Relaxed structures from a DFT study of these cases:
- an O vacancy with added N near the interface of amorphous HfO2 on amorphous InGa3Zn2O8
- an O vacancy near the interface of amorphous HfO2 on amorphous InGa3Zn2O8

They can include metastable forms and reference structures, such as a clean host or a free molecule. Learned potentials proposed many of the starting structures, and made any amorphous part.

A periodic cell (Ga30Hf40In10NO159Zn20, charge -1), relaxed in HSE06:
260
Lattice="11 0 0 0 11 0 0 0 25.96" pbc="T T T"
O 6.233 8.419 0.024
Ga 0.854 4.855 0.151
O 0.636 1.351 0.406
Ga 1.786 9.373 0.563
O 4.494 5.758 0.743
O 4.284 10.995 0.667
O 10.26 5.853 0.929
O 0.451 8.12 0.854
O 3.416 8.465 0.912
Zn 4.761 1.896 0.988
In 9.756 2.445 1.108
O 7.712 9.971 1.29
O 1.808 5.518 1.643
Zn 7.293 0.855 1.686
O 7.171 5.852 1.7
Zn 7.06 7.971 1.773
In 9.778 9.802 1.823
O 1.042 10.381 1.96
O 6.211 2.626 2.14
Zn 5.686 4.584 2.066
Ga 4.489 9.777 2.09
Ga 1.402 1.294 2.153
O 3.15 2.034 2.192
Ga 0.496 6.775 2.249
O 0.586 3.028 2.408
In 3.453 6.768 2.448
O 8.991 7.783 2.354
O 9.347 0.858 2.474
Ga 8.881 5.625 2.53
O 8.902 3.736 2.55
Zn 2.6 3.854 2.693
O 5.204 8.082 2.863
O 5.77 0.054 2.978
O 1.71 7.847 3.134
O 4.21 4.915 3.367
O 10.583 5.799 3.536
O 3.337 10.169 3.478
Zn 7.542 2.885 3.61
Zn 4.045 1.012 3.71
Ga 1.505 9.65 3.732
Ga 0.143 4.075 3.892
O 10.284 9.636 3.97
O 1.164 0.753 4.092
O 8.18 6.048 4.298
In 10.079 0.785 4.507
In 9.033 7.959 4.496
Ga 6.737 10.649 4.464
O 1.879 4.292 4.559
Ga 5.426 7.877 4.715
O 7.079 8.884 4.681
O 8.017 0.955 4.943
O 3.463 6.906 4.883
O 10.236 2.962 5.038
O 6.593 3.572 5.086
Ga 3.445 5.062 5.157
O 3.675 1.959 5.284
Ga 7.212 5.193 5.556
O 1.601 9.29 5.583
O 5.891 6.438 5.716
O 5.856 0.235 5.967
In 1.898 1.242 6.03
Ga 2.755 8.024 6.138
Zn 5.057 2.912 6.172
O 4.566 8.691 6.337
O 9.731 7.892 6.443
O 10.797 0.319 6.563
Zn 0.01 9.312 6.699
Ga 7.433 1.096 6.763
Ga 10.438 3.4 6.807
O 4.06 4.536 6.826
Ga 4.737 10.374 7.113
O 1.041 2.635 7.316
O 10.543 5.145 7.285
O 7.949 5.181 7.267
Zn 5.664 7.226 7.421
O 3.02 10.992 7.385
O 6.313 2.322 7.566
O 9.079 2.326 7.571
Ga 9.115 6.616 7.621
O 2.044 7.425 7.716
O 8.298 10.757 7.772
Ga 9.897 0.648 8.196
O 7.414 7.65 8.199
Zn 0.917 5.895 8.292
O 5.781 10.393 8.6
In 7.68 3.609 8.684
O 0.412 9.788 8.662
Ga 4.193 4.675 8.769
Ga 7.448 9.406 8.845
O 4.538 6.664 8.883
Ga 2.197 10.335 8.906
Zn 1.772 2.654 9.024
O 3.762 2.881 9.142
Zn 5.452 1.567 9.186
O 10.202 6.889 9.209
O 5.998 4.647 9.536
Ga 2.849 7.389 9.46
O 2.37 5.463 9.6
O 3.454 9.177 9.586
O 1.932 0.78 9.958
O 9.892 0.982 10.021
Ga 10.723 8.686 10.022
O 7.159 2.07 10.098
O 8.946 9.307 10.106
In 6.294 6.631 10.22
O 8.866 4.158 10.424
O 6.42 8.821 10.459
O 1.339 7.826 10.61
O 4.792 0.707 10.746
Ga 9.547 5.861 10.677
Ga 4.872 9.89 10.666
O 1.123 3.148 10.757
Ga 8.301 0.951 11.015
Zn 0.478 0.44 11.141
O 8.136 6.857 11.142
In 3.292 1.995 11.225
Ga 1.839 4.796 11.421
Zn 7.242 3.487 11.586
O 3.541 4.013 11.688
O 10.963 5.319 11.692
Ga 7.944 8.82 11.666
O 5.008 6.702 11.852
O 0.075 9.587 11.857
In 10.277 3.151 12.051
O 7.695 10.682 12.18
O 4.561 9.403 12.388
O 8.359 2.117 12.492
Ga 4.712 5.074 12.536
Ga 1.127 8.024 12.505
O 10.94 1.279 12.802
O 2.098 6.298 12.822
O 2.722 0.907 12.882
O 6.301 4.297 12.953
Zn 5.692 8.058 13.191
O 1.253 3.691 13.33
O 7.599 8.219 13.341
O 10.591 7.388 13.416
Zn 10.336 10.421 13.463
Zn 3.461 10.237 13.605
O 9.696 4.208 13.821
Hf 0.255 5.505 13.885
O 2.12 8.593 14.048
Hf 7.362 0.846 14.105
Hf 1.516 1.898 14.119
O 4.276 5.201 14.37
Zn 8.914 7.443 14.518
N 5.707 2.017 14.617
Hf 3.195 6.897 14.712
O 8.927 10.663 14.747
Hf 5.779 3.988 15.014
O 4.941 7.898 14.972
O 0.567 10.831 15.051
O 6.151 10.563 15.312
O 8.481 2.119 15.351
O 1.673 5.659 15.375
O 2.933 2.384 15.514
O 3.325 10.555 15.497
O 7.389 5.021 15.633
O 10.109 5.921 15.638
O 0.304 2.248 15.731
Hf 9.174 4.04 15.832
Hf 4.665 0.99 16.04
Hf 9.928 0.823 16.101
Hf 1.617 9.466 16.128
O 7.974 7.866 16.153
Hf 6.187 8.828 16.439
O 2.726 7.666 16.598
O 0.025 8.104 16.704
O 5.443 3.968 17.041
Hf 1.813 2.978 17.148
O 10.976 4.114 17.107
Hf 0.697 6.196 17.083
O 10.128 10.36 17.503
O 5.942 1.185 17.616
O 5.497 7.14 17.556
Hf 9.158 8.471 17.731
O 8.471 4.244 17.756
Hf 6.863 5.572 17.788
O 9.52 1.811 17.895
O 3.496 1.919 17.912
O 7.513 9.668 17.901
O 2.192 10.08 17.879
O 2.193 4.822 18.015
O 4.98 9.648 17.971
Hf 3.708 8.046 18.431
O 1.043 1.735 18.536
O 8.265 6.823 18.681
Hf 5.276 2.824 18.777
Hf 10.065 3.623 18.922
O 10.776 5.753 18.936
O 1.675 7.496 18.991
Hf 10.08 0.395 19.244
Hf 6.403 10.911 19.195
Hf 2.683 0.496 19.287
O 6.13 4.719 19.452
O 10.149 8.422 19.547
O 3.848 6.415 19.666
O 6.907 2.074 19.802
Hf 1.786 5.601 19.915
O 4.625 0.91 19.987
O 3.265 9.385 20.095
O 8.36 10.79 20.108
O 0.794 10.765 20.166
O 0.758 3.869 20.326
O 8.898 4.51 20.322
O 4.21 3.43 20.438
Hf 9.464 6.505 20.44
O 9.899 2.048 20.455
Hf 0.987 8.757 20.5
O 6.138 9.743 20.927
O 2.375 1.578 21.125
Hf 4.737 5.315 21.177
Hf 7.555 3.284 21.255
O 0.411 6.787 21.279
O 8.058 7.689 21.329
Hf 0.578 2.258 21.521
O 2.66 5.595 21.748
Hf 8.09 9.635 21.792
Hf 4.375 9.049 21.859
O 10.259 9.474 21.929
Hf 4.215 1.993 21.98
O 6.622 4.924 22.005
O 5.279 7.183 22.01
O 2.278 8.442 22.152
O 6.216 2.153 22.514
O 9.122 5.75 22.533
O 4.245 10.96 22.535
O 8.68 2.803 22.893
O 4.225 3.958 22.899
Hf 7.218 6.7 22.954
O 0.49 3.445 23.122
Hf 1.625 6.772 23.063
O 0.427 0.925 23.242
O 7.119 8.743 23.455
O 8.655 10.748 23.486
Hf 10.647 10.146 23.728
Hf 9.679 4.324 23.808
O 3.167 1.704 24.027
O 0.339 8.214 23.98
O 4.246 8.922 24.02
Hf 7.099 2.233 24.401
O 3.081 6.353 24.415
O 0.287 5.791 24.493
O 5.765 5.976 24.474
Hf 3.93 10.86 24.563
O 6.088 0.33 24.715
Hf 1.276 2.16 24.675
Hf 4.13 4.487 24.766
O 8.393 6.764 24.776
O 8.022 3.997 24.974
O 1.927 10.319 24.979
Hf 7.485 9.931 25.122
O 5.419 3.027 25.409
Hf 10.175 7.362 25.381
Hf 4.602 7.46 25.36
O 10.662 3.495 25.518
O 2.319 3.82 25.462
O 9.595 9.433 25.49
Zn 7.221 5.526 25.789
O 8.218 1.375 25.9

A periodic cell (Ga30Hf40In10O160Zn20), relaxed in r2SCAN:
260
Lattice="11 0 0 0 11 0 0 0 25.96" pbc="T T T"
O 6.356 8.358 0.022
Ga 0.868 4.855 0.238
O 0.663 1.327 0.358
O 4.448 5.839 0.617
Ga 1.846 9.337 0.554
O 4.328 0.01 0.676
O 0.627 7.976 0.793
O 3.509 8.485 0.877
O 10.279 5.826 0.984
Zn 4.842 1.91 1.061
In 9.767 2.421 1.113
O 7.708 9.958 1.363
O 1.854 5.469 1.719
Zn 7.314 0.824 1.771
O 7.155 5.775 1.811
Zn 7.083 7.932 1.832
In 9.794 9.82 1.868
O 1.044 10.337 1.933
Ga 1.433 1.263 2.13
Ga 4.528 9.749 2.087
O 3.188 2.003 2.183
O 6.352 2.492 2.229
Ga 0.564 6.756 2.305
O 9.044 7.765 2.314
O 0.617 2.995 2.397
In 3.535 6.718 2.41
O 9.378 0.865 2.53
Ga 8.936 5.601 2.543
O 8.981 3.71 2.608
Zn 2.64 3.799 2.723
Zn 6.012 4.378 2.7
O 5.251 8.039 2.865
O 5.774 10.988 3.012
O 1.785 7.846 3.13
O 4.251 4.857 3.371
O 3.364 10.138 3.464
O 10.633 5.789 3.586
Zn 4.077 0.962 3.712
Ga 1.551 9.634 3.745
Zn 7.853 2.661 3.775
Ga 0.155 4.032 3.903
O 10.334 9.601 3.986
O 1.233 0.721 4.077
O 8.221 6.044 4.296
In 9.093 7.927 4.514
Ga 6.758 10.608 4.49
In 10.16 0.726 4.569
O 1.899 4.214 4.582
Ga 5.456 7.846 4.725
O 7.129 8.846 4.682
O 6.557 3.673 4.811
O 3.49 6.841 4.868
O 8.054 0.946 4.958
O 10.236 2.917 5.058
O 3.735 1.985 5.234
Ga 3.46 5.005 5.173
Ga 7.256 5.184 5.553
O 1.64 9.252 5.593
O 5.936 6.42 5.736
O 5.898 0.196 5.996
In 1.974 1.256 6.046
Zn 5.156 2.899 6.078
Ga 2.77 7.953 6.13
O 4.581 8.635 6.324
O 9.755 7.853 6.475
O 10.893 0.288 6.564
Zn 0.069 9.242 6.73
Ga 7.5 0.997 6.83
O 4.149 4.487 6.817
Ga 10.505 3.311 6.855
Ga 4.774 10.299 7.135
O 7.961 5.093 7.251
O 10.538 5.084 7.258
O 3.089 0.005 7.394
O 1.143 2.634 7.368
Zn 5.67 7.191 7.448
O 6.375 2.321 7.482
O 9.132 2.232 7.595
Ga 9.144 6.542 7.633
O 2.03 7.335 7.688
O 8.408 10.642 7.745
Ga 10.01 0.527 8.242
Zn 0.919 5.795 8.268
O 7.44 7.516 8.256
O 5.897 10.216 8.55
In 7.746 3.543 8.692
O 0.415 9.79 8.654
Ga 4.237 4.649 8.761
Ga 7.523 9.301 8.836
O 4.559 6.586 8.908
Ga 2.245 10.345 8.925
Zn 5.379 1.605 9.059
Zn 1.884 2.506 9.142
O 3.825 2.909 9.226
O 10.232 6.841 9.209
O 3.497 9.08 9.417
Ga 2.813 7.337 9.45
O 6.061 4.555 9.635
O 2.366 5.42 9.572
O 1.923 0.741 9.985
O 9.899 0.924 10.04
O 7.084 1.981 10.041
Ga 10.761 8.691 10.055
O 8.958 9.203 10.106
In 6.33 6.559 10.253
O 4.565 0.524 10.359
O 8.814 4.176 10.472
O 6.434 8.741 10.524
O 0.804 3.175 10.595
O 1.381 7.888 10.646
Ga 4.849 9.755 10.591
Ga 9.585 5.867 10.704
Ga 8.292 0.937 10.957
Zn 0.587 0.465 11.237
Ga 1.734 4.638 11.235
O 8.155 6.801 11.267
Zn 7.064 3.504 11.531
In 3.829 1.94 11.621
O 0.085 5.455 11.651
Ga 7.969 8.706 11.699
O 3.388 3.98 11.799
O 5.084 6.594 11.925
O 0.015 9.607 11.888
In 10.149 3.157 12.004
O 7.936 10.608 12.194
O 4.35 9.303 12.303
O 8.206 2.133 12.432
Ga 1.084 8.121 12.581
Ga 4.533 5.071 12.692
O 10.708 1.22 12.757
O 2.483 1.03 12.905
O 2.15 6.443 12.944
O 5.325 1.098 12.953
O 5.965 3.932 13.021
Zn 5.596 8.065 13.159
Zn 9.789 10.506 13.197
O 1.038 3.657 13.355
O 10.477 7.401 13.367
O 7.512 8.266 13.435
Zn 3.893 10.686 13.494
O 9.5 4.489 13.573
Hf 0.293 5.573 13.805
Hf 7.019 0.969 13.909
Hf 1.157 1.84 14.162
O 1.873 8.605 14.261
O 4.323 5.315 14.541
Zn 8.775 7.234 14.473
Hf 3.154 7.019 14.774
O 8.605 10.848 14.773
O 4.933 8.05 14.997
O 7.491 2.618 15.083
Hf 5.796 3.94 15.116
O 0.371 0.003 15.214
O 10.284 2.378 15.209
O 3.21 10.553 15.275
O 7.337 5.332 15.375
O 1.674 5.718 15.378
O 5.935 10.797 15.375
O 4.765 2.341 15.508
Hf 9.078 4.014 15.517
O 10.099 5.887 15.588
O 2.155 2.18 15.859
Hf 9.702 0.743 16.129
Hf 1.57 9.607 16.077
O 7.91 7.789 16.264
Hf 6.171 9.012 16.365
Hf 4.282 0.719 16.491
O 2.699 7.808 16.697
O 10.959 8.157 16.73
Hf 0.627 6.237 16.997
O 0.051 4.028 17.062
Hf 7.115 5.993 17.305
O 5.759 4.36 17.364
Hf 1.827 3.133 17.497
O 8.518 4.448 17.487
O 5.521 7.327 17.595
O 10.227 10.431 17.626
O 5.968 1.209 17.728
O 2.39 10.597 17.69
Hf 9.197 8.578 17.803
O 4.9 9.818 17.79
O 9.369 1.851 17.891
O 7.546 9.832 17.877
O 2.231 5.073 18.042
O 3.54 2.089 18.138
Hf 3.76 8.105 18.452
O 0.908 1.836 18.726
Hf 5.4 2.874 18.704
O 8.261 6.951 18.7
Hf 9.931 3.711 18.784
O 10.734 5.87 18.851
O 1.712 7.705 19.104
Hf 6.545 0.048 19.31
Hf 10.161 0.56 19.293
Hf 2.736 0.545 19.459
O 10.119 8.504 19.614
O 7.014 2.237 19.825
O 3.897 6.502 19.785
Hf 1.742 5.782 19.91
O 4.716 1.003 20.104
O 8.686 4.614 20.087
O 3.361 9.546 20.071
O 0.685 4.034 20.222
O 0.869 10.838 20.233
O 8.443 10.896 20.198
O 4.639 3.673 20.416
Hf 9.441 6.516 20.414
O 9.812 2.235 20.529
Hf 0.923 8.836 20.621
O 6.214 9.801 20.986
O 2.442 1.892 21.116
O 0.358 6.848 21.306
Hf 7.724 3.318 21.377
O 8.119 7.721 21.369
Hf 0.581 2.492 21.513
Hf 4.59 5.452 21.453
O 6.615 5.002 21.823
O 2.534 5.555 21.773
Hf 4.403 9.141 21.883
Hf 8.182 9.665 21.869
Hf 4.313 2.086 22
O 10.324 9.552 21.992
O 5.32 7.28 22.12
O 2.318 8.453 22.152
O 9.096 5.581 22.399
O 4.229 0.056 22.533
O 6.293 2.225 22.552
O 4.214 4.013 22.966
Hf 7.286 6.676 22.956
O 8.72 2.845 23.078
O 0.474 3.578 23.143
Hf 1.593 6.794 23.119
O 0.474 0.999 23.195
O 7.327 8.695 23.557
O 8.724 10.795 23.553
Hf 10.724 10.226 23.812
Hf 9.618 4.459 23.999
O 0.29 8.229 23.985
O 4.316 9.015 24.011
O 3.189 1.762 24.066
O 3.159 6.407 24.301
O 5.86 5.949 24.45
Hf 7.145 2.203 24.479
O 0.324 5.827 24.569
Hf 3.937 10.927 24.598
O 6.102 0.321 24.691
Hf 1.282 2.224 24.654
O 8.553 6.42 24.715
Hf 4.152 4.503 24.907
O 1.923 10.289 24.948
O 8.045 3.897 25.224
Hf 7.532 9.986 25.204
Hf 4.684 7.492 25.301
O 5.44 3.015 25.454
O 2.331 3.862 25.501
Hf 10.186 7.387 25.453
O 10.695 3.5 25.553
O 9.646 9.437 25.581
O 8.257 1.228 25.913
Zn 7.124 5.438 25.906
